Relaxed structures from a DFT study of the reaction SnH4(g) → SnH3* + H* (dissociative adsorption) at neighbouring atoms of two dimers in one row (bare Ge and bare Ge) on clean Ge(001)-2×1

They can include metastable forms and reference structures, such as a clean host or a free molecule. Learned potentials proposed many of the starting structures, and made any amorphous part.

A slab (Ge112H36Sn), relaxed in r2SCAN+rVV10 with the first 64 atoms held:
149
Lattice="16.001 0 0 0 16.001 0 0 0 25" pbc="T T F"
H 2 0.829 6
H 6 0.829 6
H 10.001 0.829 6
H 14.001 0.829 6
H 2 3.171 6
H 6 3.171 6
H 10.001 3.171 6
H 14.001 3.171 6
H 2 4.829 6
H 6 4.829 6
H 10.001 4.829 6
H 14.001 4.829 6
H 2 7.171 6
H 6 7.171 6
H 10.001 7.171 6
H 14.001 7.171 6
H 2 8.83 6
H 6 8.83 6
H 10.001 8.83 6
H 14.001 8.83 6
H 2 11.172 6
H 6 11.172 6
H 10.001 11.172 6
H 14.001 11.172 6
H 2 12.83 6
H 6 12.83 6
H 10.001 12.83 6
H 14.001 12.83 6
H 2 15.172 6
H 6 15.172 6
H 10.001 15.172 6
H 14.001 15.172 6
Ge 2 2 7
Ge 6 2 7
Ge 10.001 2 7
Ge 14.001 2 7
Ge 2 6 7
Ge 6 6 7
Ge 10.001 6 7
Ge 14.001 6 7
Ge 2 10.001 7
Ge 6 10.001 7
Ge 10.001 10.001 7
Ge 14.001 10.001 7
Ge 2 14.001 7
Ge 6 14.001 7
Ge 10.001 14.001 7
Ge 14.001 14.001 7
Ge 0 2 8.414
Ge 4 2 8.414
Ge 8.001 2 8.414
Ge 12.001 2 8.414
Ge 0 6 8.414
Ge 4 6 8.414
Ge 8.001 6 8.414
Ge 12.001 6 8.414
Ge 0 10.001 8.414
Ge 4 10.001 8.414
Ge 8.001 10.001 8.414
Ge 12.001 10.001 8.414
Ge 0 14.001 8.414
Ge 4 14.001 8.414
Ge 8.001 14.001 8.414
Ge 12.001 14.001 8.414
Ge 4.069 0 9.826
Ge 7.993 0 9.82
Ge 12.059 0 9.821
Ge 15.983 0 9.832
Ge 4.026 4.002 9.829
Ge 7.955 3.999 9.822
Ge 12.003 3.997 9.82
Ge 15.927 4.001 9.824
Ge 4.074 8 9.822
Ge 8.002 8.001 9.825
Ge 12.048 8 9.823
Ge 15.968 8.001 9.823
Ge 4.026 11.998 9.829
Ge 7.955 12.003 9.822
Ge 12.004 12.004 9.82
Ge 15.927 12.001 9.824
Ge 2.038 0 11.147
Ge 10.031 0.001 11.145
Ge 1.964 3.99 11.134
Ge 2.025 8.001 11.118
Ge 1.964 12.009 11.133
Ge 9.977 4.012 11.161
Ge 10.033 8.001 11.166
Ge 9.977 11.989 11.16
Ge 6.037 0 11.327
Ge 14.022 0 11.334
Ge 5.991 4.001 11.326
Ge 13.956 3.998 11.325
Ge 6.04 8.001 11.326
Ge 14.014 8.001 11.331
Ge 5.991 12.001 11.326
Ge 13.956 12.004 11.326
Ge 1.995 2.004 12.543
Ge 10.002 1.997 12.531
Ge 1.994 6.007 12.506
Ge 9.972 5.999 12.548
Ge 1.995 9.994 12.507
Ge 1.995 13.996 12.541
Ge 10.002 14.004 12.527
Ge 9.972 10.003 12.55
Ge 6.026 2.001 12.786
Ge 13.968 2.002 12.792
Ge 6.089 5.998 12.785
Ge 13.937 5.996 12.788
Ge 6.089 10.003 12.784
Ge 13.937 10.006 12.787
Ge 6.026 14.001 12.788
Ge 13.969 14 12.794
Ge 3.956 6.012 14.036
Ge 3.956 9.992 14.037
Ge 3.935 1.858 14.119
Ge 11.891 1.878 14.145
Ge 0.064 2.116 14.12
Ge 8.1 2.137 14.138
Ge 0.052 5.83 14.083
Ge 0.052 10.168 14.083
Ge 0.066 13.881 14.12
Ge 8.102 13.863 14.136
Ge 3.934 14.147 14.119
Ge 11.89 14.125 14.143
Ge 8.145 5.951 14.164
Ge 11.87 6.162 14.156
Ge 11.871 9.84 14.157
Ge 8.144 10.048 14.165
Ge 0.98 -0.001 14.916
Ge 8.986 -0.001 14.918
Ge 2.996 3.952 14.931
Ge 10.984 4.018 14.904
Ge 0.782 8 14.901
Ge 10.984 11.985 14.903
Ge 2.996 12.053 14.932
Ge 3.252 8.002 15.297
Ge 8.795 8 15.364
Ge 3.375 0.002 15.735
Ge 0.597 3.993 15.732
Ge 8.608 4.024 15.726
Ge 0.597 12.005 15.734
Ge 8.608 11.977 15.726
Ge 11.375 0 15.753
Ge 11.346 8.001 15.814
H 8.084 7.998 16.739
Sn 4.053 7.996 17.787
H 4.991 6.591 18.045
H 4.996 9.395 18.06
H 2.713 7.993 18.851

A slab (Ge112H36Sn), relaxed in r2SCAN+rVV10 with the first 64 atoms held:
149
Lattice="16.001 0 0 0 16.001 0 0 0 25" pbc="T T F"
H 2 0.829 6
H 6 0.829 6
H 10.001 0.829 6
H 14.001 0.829 6
H 2 3.171 6
H 6 3.171 6
H 10.001 3.171 6
H 14.001 3.171 6
H 2 4.829 6
H 6 4.829 6
H 10.001 4.829 6
H 14.001 4.829 6
H 2 7.171 6
H 6 7.171 6
H 10.001 7.171 6
H 14.001 7.171 6
H 2 8.83 6
H 6 8.83 6
H 10.001 8.83 6
H 14.001 8.83 6
H 2 11.172 6
H 6 11.172 6
H 10.001 11.172 6
H 14.001 11.172 6
H 2 12.83 6
H 6 12.83 6
H 10.001 12.83 6
H 14.001 12.83 6
H 2 15.172 6
H 6 15.172 6
H 10.001 15.172 6
H 14.001 15.172 6
Ge 2 2 7
Ge 6 2 7
Ge 10.001 2 7
Ge 14.001 2 7
Ge 2 6 7
Ge 6 6 7
Ge 10.001 6 7
Ge 14.001 6 7
Ge 2 10.001 7
Ge 6 10.001 7
Ge 10.001 10.001 7
Ge 14.001 10.001 7
Ge 2 14.001 7
Ge 6 14.001 7
Ge 10.001 14.001 7
Ge 14.001 14.001 7
Ge 0 2 8.414
Ge 4 2 8.414
Ge 8.001 2 8.414
Ge 12.001 2 8.414
Ge 0 6 8.414
Ge 4 6 8.414
Ge 8.001 6 8.414
Ge 12.001 6 8.414
Ge 0 10.001 8.414
Ge 4 10.001 8.414
Ge 8.001 10.001 8.414
Ge 12.001 10.001 8.414
Ge 0 14.001 8.414
Ge 4 14.001 8.414
Ge 8.001 14.001 8.414
Ge 12.001 14.001 8.414
Ge 4.065 0 9.824
Ge 7.988 0 9.825
Ge 12.062 0 9.824
Ge 15.986 0 9.825
Ge 4.013 4 9.825
Ge 7.94 4 9.824
Ge 12.016 3.997 9.821
Ge 15.936 4 9.823
Ge 4.064 8 9.823
Ge 7.988 8.001 9.824
Ge 12.061 8 9.823
Ge 15.986 8.001 9.825
Ge 4.013 12.001 9.825
Ge 7.94 12.001 9.824
Ge 12.017 12.003 9.821
Ge 15.936 12.001 9.824
Ge 2.032 0 11.142
Ge 10.032 0.001 11.148
Ge 1.966 4 11.144
Ge 9.975 3.997 11.141
Ge 2.032 8.001 11.142
Ge 10.032 8.001 11.145
Ge 1.966 12 11.144
Ge 9.976 12.002 11.141
Ge 6.032 0 11.33
Ge 14.028 0 11.331
Ge 5.97 4.001 11.328
Ge 13.969 4.001 11.33
Ge 6.031 8.001 11.328
Ge 14.027 8.001 11.328
Ge 5.97 12.001 11.328
Ge 13.968 12 11.33
Ge 1.997 2 12.534
Ge 9.998 2.001 12.538
Ge 1.996 6.001 12.532
Ge 9.994 5.992 12.521
Ge 1.996 10 12.535
Ge 9.993 10.008 12.524
Ge 1.997 14.001 12.531
Ge 9.998 13.999 12.534
Ge 5.999 2.002 12.79
Ge 13.995 2.001 12.791
Ge 5.999 6 12.79
Ge 13.988 6.001 12.79
Ge 5.999 10.002 12.789
Ge 13.987 9.999 12.79
Ge 5.998 14 12.791
Ge 13.994 14 12.792
Ge 3.912 1.872 14.127
Ge 11.91 1.872 14.134
Ge 0.082 2.128 14.127
Ge 8.082 2.131 14.133
Ge 0.079 5.871 14.124
Ge 8.104 5.86 14.092
Ge 3.912 6.131 14.126
Ge 11.898 6.137 14.123
Ge 3.913 9.872 14.127
Ge 11.898 9.863 14.126
Ge 0.078 10.128 14.126
Ge 8.102 10.14 14.094
Ge 0.083 13.871 14.126
Ge 8.084 13.872 14.129
Ge 3.91 14.131 14.126
Ge 11.907 14.128 14.133
Ge 0.983 -0.001 14.913
Ge 8.985 0.001 14.919
Ge 3.01 4.002 14.912
Ge 11.006 4.005 14.908
Ge 0.979 8 14.916
Ge 3.01 12.001 14.911
Ge 11.004 11.995 14.91
Ge 8.904 8 15.021
Ge 3.374 0.001 15.74
Ge 11.375 -0.001 15.743
Ge 0.62 4 15.737
Ge 8.618 4.015 15.729
Ge 3.373 8.002 15.737
Ge 0.62 11.999 15.737
Ge 8.615 11.99 15.727
Ge 11.377 7.999 15.751
H 7.974 7.975 16.595
Sn 8.534 8.058 18.306
H 9.407 9.503 18.466
H 9.437 6.65 18.584
H 7.041 8.078 19.132
